Relaxed structures: Im-3m Mo(110) on Pn-3m Cu2O(110)

4 cells of Mo(110) on 1 of Cu2O(110), with [1-10] along [001]; the film is strained by −4.8% and −4.8% in the plane and +3.4% along its normal. The learned potential PET-MAD placed the film on the substrate, for up to three pairs of terminations. DFT then relaxed up to 6 Å on each side of the interface, with the rest of the substrate held and the rest of the film rigid, and the same atoms of each slab alone.

The strained slab of Im-3m Mo(110) alone (Mo24), relaxed in r2SCAN+rVV10:
24
Lattice="4.2398 0 0 0 5.996 0 0 0 25.6" pbc="T T F"
Mo 0.231 1.062 7.058
Mo 2.351 2.561 7.058
Mo 0.231 4.059 7.058
Mo 2.351 5.559 7.058
Mo 2.351 1.063 9.326
Mo 0.231 2.562 9.326
Mo 2.351 4.061 9.326
Mo 0.231 5.56 9.326
Mo 0.231 1.063 11.652
Mo 2.351 2.562 11.652
Mo 0.231 4.061 11.652
Mo 2.351 5.56 11.652
Mo 2.351 1.063 13.944
Mo 0.231 2.562 13.944
Mo 2.351 4.061 13.944
Mo 0.231 5.561 13.944
Mo 0.231 1.06 16.24
Mo 2.351 2.559 16.24
Mo 0.231 4.058 16.24
Mo 2.351 5.557 16.24
Mo 2.351 1.06 18.492
Mo 0.231 2.559 18.492
Mo 2.351 4.058 18.492
Mo 0.231 5.557 18.492
